Relaxed structures from a DFT study of CH3CCHCCH3 adsorbed on Al-terminated θ-CuAl2(001) precovered with 10.9 O per nm²

They can include metastable forms and reference structures, such as a clean host or a free molecule. Learned potentials proposed many of the starting structures, and made any amorphous part.

A slab (Al64C5Cu24H7O16), relaxed in rev-vdW-DF2 with the first 48 atoms held:
116
Lattice="12.0884 0 0 0 12.0884 0 0 0 25" pbc="T T F"
Al 3.979 0.957 6
Al 10.023 0.957 6
Al 0.957 2.065 6
Al 7.001 2.065 6
Al 5.088 3.979 6
Al 11.132 3.979 6
Al 2.065 5.088 6
Al 8.11 5.088 6
Al 3.979 7.001 6
Al 10.023 7.001 6
Al 0.957 8.11 6
Al 7.001 8.11 6
Al 5.088 10.023 6
Al 11.132 10.023 6
Al 2.065 11.132 6
Al 8.11 11.132 6
Cu 0 0 7.218
Cu 6.044 0 7.218
Cu 3.022 3.022 7.218
Cu 9.066 3.022 7.218
Cu 0 6.044 7.218
Cu 6.044 6.044 7.218
Cu 3.022 9.066 7.218
Cu 9.066 9.066 7.218
Al 2.065 0.957 8.435
Al 8.11 0.957 8.435
Al 5.088 2.065 8.435
Al 11.132 2.065 8.435
Al 0.957 3.979 8.435
Al 7.001 3.979 8.435
Al 3.979 5.088 8.435
Al 10.023 5.088 8.435
Al 2.065 7.001 8.435
Al 8.11 7.001 8.435
Al 5.088 8.11 8.435
Al 11.132 8.11 8.435
Al 0.957 10.023 8.435
Al 7.001 10.023 8.435
Al 3.979 11.132 8.435
Al 10.023 11.132 8.435
Cu 0 0 9.653
Cu 6.044 0 9.653
Cu 3.022 3.022 9.653
Cu 9.066 3.022 9.653
Cu 0 6.044 9.653
Cu 6.044 6.044 9.653
Cu 3.022 9.066 9.653
Cu 9.066 9.066 9.653
Al 11.182 3.927 10.702
Al 10.015 0.923 10.779
Al 1.04 2.036 10.782
Al 7.087 2.049 10.843
Al 3.895 6.955 10.848
Al 0.95 8.097 10.806
Al 2.028 11.131 10.787
Al 8.077 11.069 10.833
Al 5.042 3.961 10.926
Al 1.955 4.969 10.938
Al 7.954 4.989 10.931
Al 9.906 7.067 10.935
Al 5.109 9.988 10.923
Al 11.122 10.073 10.941
Al 3.979 0.982 10.986
Al 7.116 8.065 10.968
Cu 0.026 0.062 12.025
Cu 9.237 3.017 12.041
Cu 5.869 6.088 12.041
Cu 11.944 6.148 12.003
Cu 5.957 0.024 12.069
Cu 3.106 9.105 12.053
Cu 3.052 3.011 12.212
Cu 9.135 9.211 12.183
Al 9.835 5.012 13.223
Al 1.631 1.387 13.418
Al 10.954 1.813 13.356
Al 8.037 1.457 13.569
Al 0.997 4.36 13.623
Al 6.879 4.676 13.747
O 1.938 9.085 13.683
Al 1.027 10.629 13.654
O 7.086 12.03 13.736
O 11.509 5.251 13.802
Al 4.073 5.745 13.816
Al 4.965 8.675 13.789
Al 8.32 7.66 13.967
Al 9.855 10.96 14.031
O 0.395 2.625 14.122
Al 5.023 2.736 14.097
O 6.906 2.836 14.079
O 8.378 5.755 14.143
Al 4.126 11.888 14.139
O 9.691 0.732 14.182
O 2.234 5.654 14.159
O 6.748 8.598 14.247
O 2.293 11.901 14.21
Al 2.052 7.493 14.547
Al 6.937 10.428 14.516
O 5.136 4.507 14.608
O 3.916 7.438 14.612
O 11.527 10.218 14.589
O 5.054 10.392 14.577
O 4.564 1.287 14.896
Al 11.313 8.53 15.152
O 0.629 7.654 15.534
C 9.458 8.068 15.716
C 8.612 10.512 15.694
H 7.763 0.374 16.343
H 10.162 6.075 16.349
C 8.944 9.28 16.292
C 9.502 6.88 16.702
C 8.437 11.669 16.702
H 8.504 6.437 16.849
H 9.397 0.071 16.93
H 8.801 9.233 17.393
H 9.872 7.197 17.693
H 8.02 11.298 17.654

A slab (Al64C5Cu24H7O16), relaxed in rev-vdW-DF2 with the first 48 atoms held:
116
Lattice="12.0884 0 0 0 12.0884 0 0 0 25" pbc="T T F"
Al 3.979 0.957 6
Al 10.023 0.957 6
Al 0.957 2.065 6
Al 7.001 2.065 6
Al 5.088 3.979 6
Al 11.132 3.979 6
Al 2.065 5.088 6
Al 8.11 5.088 6
Al 3.979 7.001 6
Al 10.023 7.001 6
Al 0.957 8.11 6
Al 7.001 8.11 6
Al 5.088 10.023 6
Al 11.132 10.023 6
Al 2.065 11.132 6
Al 8.11 11.132 6
Cu 0 0 7.218
Cu 6.044 0 7.218
Cu 3.022 3.022 7.218
Cu 9.066 3.022 7.218
Cu 0 6.044 7.218
Cu 6.044 6.044 7.218
Cu 3.022 9.066 7.218
Cu 9.066 9.066 7.218
Al 2.065 0.957 8.435
Al 8.11 0.957 8.435
Al 5.088 2.065 8.435
Al 11.132 2.065 8.435
Al 0.957 3.979 8.435
Al 7.001 3.979 8.435
Al 3.979 5.088 8.435
Al 10.023 5.088 8.435
Al 2.065 7.001 8.435
Al 8.11 7.001 8.435
Al 5.088 8.11 8.435
Al 11.132 8.11 8.435
Al 0.957 10.023 8.435
Al 7.001 10.023 8.435
Al 3.979 11.132 8.435
Al 10.023 11.132 8.435
Cu 0 0 9.653
Cu 6.044 0 9.653
Cu 3.022 3.022 9.653
Cu 9.066 3.022 9.653
Cu 0 6.044 9.653
Cu 6.044 6.044 9.653
Cu 3.022 9.066 9.653
Cu 9.066 9.066 9.653
Al 4.006 1.001 10.85
Al 7.019 2.072 10.77
Al 7.049 8.043 10.812
Al 5.15 10.01 10.81
Al 2.023 11.161 10.754
Al 8.072 11.156 10.824
Al 10.063 0.999 10.927
Al 11.131 3.921 10.902
Al 5.062 4.034 10.904
Al 2.071 5.017 10.861
Al 9.988 6.98 10.915
Al 1.051 8.106 10.853
Al 1.124 1.962 11.043
Al 8.017 4.958 10.971
Al 3.977 7.066 10.99
Al 11.095 10.019 10.96
Cu 6.02 0.076 11.999
Cu 6.038 6.09 11.991
Cu 12.031 6.05 12.031
Cu 9.064 9.138 12.105
Cu 3.078 9.309 12.093
Cu 12.005 12.032 12.094
Cu 3.205 2.991 12.152
Cu 9.083 2.973 12.151
Al 4.099 11.441 13.29
Al 7.472 1.506 13.427
Al 1.384 10.7 13.439
Al 1.692 7.669 13.631
Al 7.287 7.499 13.708
Al 6.942 4.568 13.756
O 0.881 6.099 13.776
O 7.832 9.204 13.757
Al 6.92 10.743 13.773
Al 10.819 2.789 13.993
Al 4.643 6.308 14.014
Al 2.11 1.81 14.122
O 0.575 2.839 14.102
Al 9.937 5.943 14.09
Al 4.425 8.863 14.132
O 2.536 12.024 14.086
O 6.504 2.805 14.211
O 0.736 9.13 14.25
O 8.132 5.919 14.322
Al 11.011 9.099 14.332
O 8.007 0.003 14.416
Al 4.652 3.154 14.354
O 3.272 7.433 14.486
O 5.204 10.451 14.479
O 10.389 7.528 14.557
O 5.721 7.689 14.563
O 10.874 4.539 14.662
Al 0.663 4.583 14.718
O 5.269 4.836 14.707
Al 9.767 12.024 14.75
O 10.323 1.504 15.037
O 10.431 10.512 15.093
C 3.275 2.411 15.639
H 4.328 0.495 16.04
C 1.926 4.578 16.209
C 2.884 3.624 16.405
C 3.833 1.32 16.575
H 2.032 6.702 16.707
H 3.032 0.868 17.186
C 1.852 5.727 17.194
H 4.576 1.737 17.279
H 3.518 3.774 17.304
H 0.855 5.797 17.663
H 2.597 5.624 18.001

A slab (Al64C5Cu24H7O16), relaxed in rev-vdW-DF2 with the first 48 atoms held:
116
Lattice="12.0884 0 0 0 12.0884 0 0 0 25" pbc="T T F"
Al 3.979 0.957 6
Al 10.023 0.957 6
Al 0.957 2.065 6
Al 7.001 2.065 6
Al 5.088 3.979 6
Al 11.132 3.979 6
Al 2.065 5.088 6
Al 8.11 5.088 6
Al 3.979 7.001 6
Al 10.023 7.001 6
Al 0.957 8.11 6
Al 7.001 8.11 6
Al 5.088 10.023 6
Al 11.132 10.023 6
Al 2.065 11.132 6
Al 8.11 11.132 6
Cu 0 0 7.218
Cu 6.044 0 7.218
Cu 3.022 3.022 7.218
Cu 9.066 3.022 7.218
Cu 0 6.044 7.218
Cu 6.044 6.044 7.218
Cu 3.022 9.066 7.218
Cu 9.066 9.066 7.218
Al 2.065 0.957 8.435
Al 8.11 0.957 8.435
Al 5.088 2.065 8.435
Al 11.132 2.065 8.435
Al 0.957 3.979 8.435
Al 7.001 3.979 8.435
Al 3.979 5.088 8.435
Al 10.023 5.088 8.435
Al 2.065 7.001 8.435
Al 8.11 7.001 8.435
Al 5.088 8.11 8.435
Al 11.132 8.11 8.435
Al 0.957 10.023 8.435
Al 7.001 10.023 8.435
Al 3.979 11.132 8.435
Al 10.023 11.132 8.435
Cu 0 0 9.653
Cu 6.044 0 9.653
Cu 3.022 3.022 9.653
Cu 9.066 3.022 9.653
Cu 0 6.044 9.653
Cu 6.044 6.044 9.653
Cu 3.022 9.066 9.653
Cu 9.066 9.066 9.653
Al 7.034 2.081 10.735
Al 1.995 5.012 10.839
Al 0.979 8.147 10.825
Al 6.996 8.089 10.788
Al 1.058 1.98 10.895
Al 11.133 3.95 10.859
Al 5.06 4.028 10.891
Al 3.968 6.981 10.888
Al 9.952 7.056 10.889
Al 5.064 10.076 10.929
Al 2.08 11.094 10.865
Al 8.04 11.135 10.878
Al 10.135 0.941 10.983
Al 3.958 1.037 10.971
Al 8.059 4.962 10.992
Al 11 10.123 11.101
Cu 5.976 0.126 12.042
Cu 6.052 6.098 11.975
Cu 11.97 6.112 11.992
Cu 3.085 9.042 11.993
Cu 9.243 2.946 12.12
Cu 3.075 3.151 12.198
Cu 9.008 9.077 12.169
Cu 0.206 12.048 12.185
Al 7.617 1.526 13.321
Al 1.527 1.716 13.603
Al 1.474 10.078 13.559
Al 1.509 4.705 13.65
Al 6.876 4.683 13.787
Al 6.911 7.536 13.797
O 7.601 9.168 13.837
Al 6.893 10.796 13.804
O 0.333 6.073 13.869
Al 4.439 6.139 13.871
Al 4.347 0.062 13.996
O 6.696 2.898 14.003
O 0.262 8.809 13.996
Al 4.812 2.992 14.052
Al 1.49 7.457 14.148
O 0.569 3.212 14.196
Al 4.218 9.118 14.169
Al 10.802 3.041 14.292
O 2.714 6.053 14.266
Al 10.601 8.977 14.275
O 8.05 0.061 14.396
O 5.221 7.669 14.54
O 5.183 4.706 14.608
O 7.792 6.073 14.564
O 5.193 10.592 14.595
Al 9.818 12.074 14.694
O 2.552 8.891 14.777
C 2.464 0.459 14.913
Al 9.556 6.002 14.861
O 10.573 1.467 14.999
O 10.372 10.522 15.003
O 10.092 4.421 15.057
O 10.077 7.575 15.115
H 0.614 11.266 15.067
C 4.62 1.617 15.496
C 1.447 11.68 15.68
C 3.448 0.966 15.851
H 1.911 10.851 16.238
H 6.628 1.327 16.316
H 0.878 0.21 16.398
C 5.676 1.815 16.576
H 5.909 2.878 16.747
H 3.346 0.636 16.902
H 5.332 1.389 17.533

A slab (Al64Cu24O16), relaxed in rev-vdW-DF2 with the first 48 atoms held:
104
Lattice="12.0884 0 0 0 12.0884 0 0 0 25" pbc="T T F"
Al 3.979 0.957 6
Al 10.023 0.957 6
Al 0.957 2.065 6
Al 7.001 2.065 6
Al 5.088 3.979 6
Al 11.132 3.979 6
Al 2.065 5.088 6
Al 8.11 5.088 6
Al 3.979 7.001 6
Al 10.023 7.001 6
Al 0.957 8.11 6
Al 7.001 8.11 6
Al 5.088 10.023 6
Al 11.132 10.023 6
Al 2.065 11.132 6
Al 8.11 11.132 6
Cu 0 0 7.218
Cu 6.044 0 7.218
Cu 3.022 3.022 7.218
Cu 9.066 3.022 7.218
Cu 0 6.044 7.218
Cu 6.044 6.044 7.218
Cu 3.022 9.066 7.218
Cu 9.066 9.066 7.218
Al 2.065 0.957 8.435
Al 8.11 0.957 8.435
Al 5.088 2.065 8.435
Al 11.132 2.065 8.435
Al 0.957 3.979 8.435
Al 7.001 3.979 8.435
Al 3.979 5.088 8.435
Al 10.023 5.088 8.435
Al 2.065 7.001 8.435
Al 8.11 7.001 8.435
Al 5.088 8.11 8.435
Al 11.132 8.11 8.435
Al 0.957 10.023 8.435
Al 7.001 10.023 8.435
Al 3.979 11.132 8.435
Al 10.023 11.132 8.435
Cu 0 0 9.653
Cu 6.044 0 9.653
Cu 3.022 3.022 9.653
Cu 9.066 3.022 9.653
Cu 0 6.044 9.653
Cu 6.044 6.044 9.653
Cu 3.022 9.066 9.653
Cu 9.066 9.066 9.653
Al 7.019 2.081 10.739
Al 1.999 11.134 10.729
Al 3.982 0.912 10.777
Al 0.995 2.041 10.829
Al 5.022 3.998 10.836
Al 8.111 5.062 10.78
Al 5.245 9.995 10.792
Al 8.092 11.175 10.825
Al 7.089 7.96 10.866
Al 10.104 1.033 10.972
Al 11.111 4.045 10.957
Al 1.969 4.985 11.034
Al 3.998 7.071 10.964
Al 10.097 7.06 10.962
Al 1.124 8.04 11.004
Al 11.114 10.056 11.003
Cu 6.023 0.116 12
Cu 0.034 0.016 12.113
Cu 3.118 2.865 12.094
Cu 9.073 3.006 12.131
Cu 5.973 5.957 12.061
Cu 0.022 6.118 12.107
Cu 9.083 9.17 12.125
Cu 3.192 9.428 12.052
Al 7.39 1.591 13.426
Al 7.502 4.513 13.379
Al 1.486 10.653 13.437
Al 4.141 11.521 13.351
Al 1.586 1.504 13.473
Al 4.759 3.524 13.736
Al 7.284 7.494 13.695
O 7.811 9.217 13.758
Al 6.931 10.776 13.769
Al 10.127 6.142 13.996
Al 1.491 7.457 14.044
Al 10.698 2.833 14.086
O 6.516 3.071 14.099
Al 0.516 4.681 14.129
Al 4.489 8.904 14.06
O 2.556 12.078 14.121
O 0.511 2.844 14.159
O 8.305 6.013 14.153
Al 4.545 6.306 14.194
O 0.77 9.172 14.296
Al 11.036 9.237 14.349
O 7.937 0.087 14.446
O 3.265 7.606 14.379
O 5.24 10.482 14.499
O 10.806 4.586 14.574
O 5.722 7.655 14.578
O 10.475 7.671 14.684
Al 9.668 0.043 14.871
O 4.34 4.759 14.867
O 1.204 6.008 14.957
O 10.434 10.654 15.084
O 10.194 1.611 15.182
